Relaxed structures: In0.4375Al0.5625As0.25P0.75/In0.25Al0.75As0.25P0.75 on In0.125Ga0.875As(001)

Each layer is strained to the substrate's lattice, and an alloy is one quasirandom cell.

A superlattice of the two layers (Al29As13In19P35), relaxed in r2SCAN:
96
Lattice="8.0681 0 0 0 8.0681 0 0 0 33.5657" pbc="T T T"
In 8.012 8.024 0.707
In 0.008 4.096 0.814
Al 4.096 8.016 0.753
In 4.025 4.102 0.881
P 5.953 7.948 2.189
As 2.115 7.969 2.174
P 6.07 4.145 2.337
P 1.998 4.138 2.37
In 6.025 1.975 3.634
Al 6.029 6.086 3.644
In 2.045 2.003 3.718
Al 2.043 6.065 3.713
P 8.037 6.174 4.925
P 4.075 6.057 5.034
P 8.04 1.921 5.136
P 4.068 2.023 5.23
Al 4.107 4.084 6.423
In 8.003 4.105 6.424
Al 4.103 8.03 6.412
Al 7.999 8.021 6.404
As 2.013 7.946 7.685
As 2.127 4.149 7.823
P 6.053 8.049 7.791
P 5.942 4.054 7.914
Al 6.053 1.986 9.141
In 2.014 1.967 9.213
Al 2.047 6.1 9.246
Al 6.021 6.087 9.167
P 8.047 6.066 10.414
P 7.942 2.008 10.549
P 4.057 6.184 10.536
As 4.158 1.894 10.68
In 4.056 4.124 12.013
In 8.031 4.085 11.98
In 8.002 8.019 12.02
Al 4.094 7.973 12.083
P 2.002 4.138 13.464
P 6.052 4.136 13.526
P 5.96 7.936 13.528
As 2.096 7.956 13.498
In 6.022 2.015 14.898
In 2.034 2.083 14.918
Al 2.019 5.966 14.93
Al 6.037 6.018 14.91
P 4.047 5.923 16.235
P 8.047 5.94 16.197
P 4.035 2.109 16.444
P 8.057 2.102 16.382
Al 4.096 4.073 17.735
Al 8.005 4.07 17.676
In 0.017 8.004 17.681
In 4.013 7.995 17.722
As 1.995 4.157 19.022
P 6.076 4.052 19.114
P 1.996 7.95 19.208
As 6.069 8.066 19.283
In 1.974 2.026 20.525
Al 6.101 2.097 20.537
Al 6.103 5.983 20.53
Al 1.962 6.05 20.563
As 4.052 6.038 21.875
P 8.046 6.038 21.898
As 4.13 2.025 21.978
P 7.972 2.027 21.989
Al 8.039 4.058 23.233
Al 8.027 8.041 23.241
Al 4.058 4.064 23.295
Al 4.069 8.033 23.303
P 2.001 4.133 24.47
P 2.001 7.971 24.523
P 6.064 4.045 24.581
P 6.065 8.058 24.633
Al 6.058 2.045 25.901
In 2.012 2.052 25.901
Al 2.008 6.014 25.892
Al 6.06 6.025 25.898
P 8.057 5.945 27.187
P 4.047 5.952 27.175
P 4.14 2.109 27.282
P 7.964 2.119 27.29
Al 4.109 4.062 28.621
Al 8 4.061 28.636
In 4.049 8.034 28.64
In 8.061 8.039 28.619
As 2.027 4.123 29.934
P 6.05 4.053 30.048
P 2.01 7.985 30.1
As 6.067 0.009 30.248
Al 1.99 6.061 31.428
In 2.007 2.021 31.483
Al 6.083 2.117 31.488
Al 6.086 5.976 31.467
P 0.013 6.013 32.732
As 4.03 6.109 32.802
P 7.974 2.068 32.884
As 4.145 1.975 32.969
